Relaxed point defects in NaGaO2 (Pbca)

Each is one defect in a periodic cell, named by the atoms that it adds and removes. Nearby atoms may have rearranged, and its site needn't be the most stable one. Unless it was free, the lattice is the bulk crystal's, which may come from another functional.

One interstitial Al atom (AlGa32Na32O64), relaxed in r2SCAN with the lattice free:
129
Lattice="-10.6992 -0.1153 0.03 5.2337 -10.5843 0.0192 10.5423 -10.5729 14.7701" pbc="T T T"
O 0.801 -2.963 0.592
O -3.559 -8.268 0.687
O 1.781 -8.121 0.734
O -4.577 -2.973 0.665
Na 1.046 -10.408 0.949
Ga -6.416 -3 0.916
Ga -1.022 -2.988 0.947
Na -4.305 -10.51 0.964
Ga -1.727 -8.269 0.96
Ga 3.627 -8.186 0.976
Na -3.865 -5.186 0.959
Na 1.452 -5.197 0.957
O -1.223 -10.037 1.248
O 4.109 -9.965 1.246
O -6.983 -4.74 1.237
O -1.602 -4.729 1.262
O -1.311 -7.413 2.541
O 4.157 -7.284 2.486
O -6.886 -2.132 2.467
O -1.41 -2.087 2.508
Ga -1.749 -10.914 2.782
Ga 3.6 -10.856 2.787
Na -4.376 -8.139 2.793
Ga -6.438 -5.58 2.776
Ga -1.144 -5.595 2.832
Na -3.582 -2.985 2.831
Na 1.72 -2.949 2.818
Na 0.953 -8.16 2.891
O 1.812 -10.458 3.073
O -4.672 -5.139 3.11
O 0.619 -5.094 3.12
O -3.483 -10.342 3.164
O 3.338 -4.821 4.206
O 4.516 -10.364 4.317
O -2.079 -5.062 4.329
O -0.874 -10.542 4.368
Na -1.984 -8.442 4.473
Na -1.023 -13.569 4.569
Ga 0.926 -10.908 4.624
Ga 6.281 -10.773 4.636
Na 3.992 -8.119 4.574
Ga 1.656 -5.487 4.581
Na 4.265 -13.548 4.652
Ga -3.816 -5.586 4.686
O 1.959 -7.285 4.768
O 1.101 -12.711 4.965
O 6.476 -12.584 4.969
O -4.073 -7.401 5.009
O -0.563 -7.609 6.048
O 1.486 -9.954 6.092
O 6.856 -9.89 6.188
Ga 1.236 -8.122 6.194
O -4.391 -4.726 6.211
O 1.124 -4.712 6.178
Na -1.906 -11.239 6.322
Na 3.695 -10.454 6.448
Na 4.014 -5.085 6.421
Ga 1.482 -13.589 6.542
Ga 6.837 -13.534 6.525
Na -1.191 -5.386 6.473
Ga 6.276 -8.157 6.577
O 3.318 -13.608 6.803
O 8.682 -13.405 6.79
O 4.454 -8.289 6.843
Ga -1.118 -8.723 7.383
O 1.723 -7.773 7.948
O 0.634 -13.059 8.119
O 5.978 -13.012 8.076
O -3.707 -7.646 8.202
Na 6.334 -16.154 8.347
Ga 4.141 -12.977 8.318
Na 1.27 -10.713 8.265
Na 6.574 -10.717 8.347
Ga 3.533 -7.711 8.327
Na 0.776 -15.919 8.411
Ga -1.2 -13.075 8.436
O 9.298 -16.529 8.581
O 3.563 -11.23 8.605
O 4.071 -16.695 8.83
O -1.922 -11.398 8.792
Al -2.413 -7.269 9.302
O 9.086 -13.906 9.932
O 3.672 -13.798 9.922
O 3.777 -8.57 9.946
Ga 8.854 -15.708 10.171
Na 7.002 -12.85 10.225
Ga 4.015 -10.385 10.187
O -1.734 -8.567 10.236
Na 0.718 -7.854 10.175
Ga 3.693 -15.564 10.268
Na 1.602 -12.817 10.263
Ga -1.385 -10.397 10.253
Na 5.781 -7.72 10.449
O 2 -16.56 10.478
O 5.795 -10.78 10.526
O 0.437 -10.69 10.45
O 7.131 -16.26 10.558
O 9.922 -16.299 11.58
O 3.081 -10.966 11.668
O 8.473 -10.948 11.729
O 4.472 -16.048 11.838
Ga 11.64 -15.726 11.954
Na 4.294 -12.991 12.011
Na 9.549 -13.027 12.008
Ga 1.352 -10.392 12.035
Na 8.522 -18.188 12.052
Ga 6.269 -15.66 12.08
Ga 6.744 -10.376 12.063
O 1.08 -14.021 12.222
Na 3.262 -18.234 12.276
O 6.473 -13.845 12.292
O 6.486 -19.175 12.372
O 11.876 -19.158 12.399
O 12.123 -16.54 13.529
O 0.846 -11.369 13.523
O 6.804 -16.564 13.595
O 6.209 -11.259 13.593
Ga 1.462 -13.109 13.823
Ga 6.127 -18.271 13.933
Ga 11.463 -18.246 13.934
Na 3.652 -16.02 13.921
Na 9.07 -16.016 13.858
Ga 6.822 -12.991 13.897
Na 3.929 -10.82 13.852
Na 9.298 -10.808 13.878
O 3.295 -13.088 14.106
O 4.311 -18.279 14.249
O 9.636 -18.268 14.181
O 8.655 -13.048 14.167
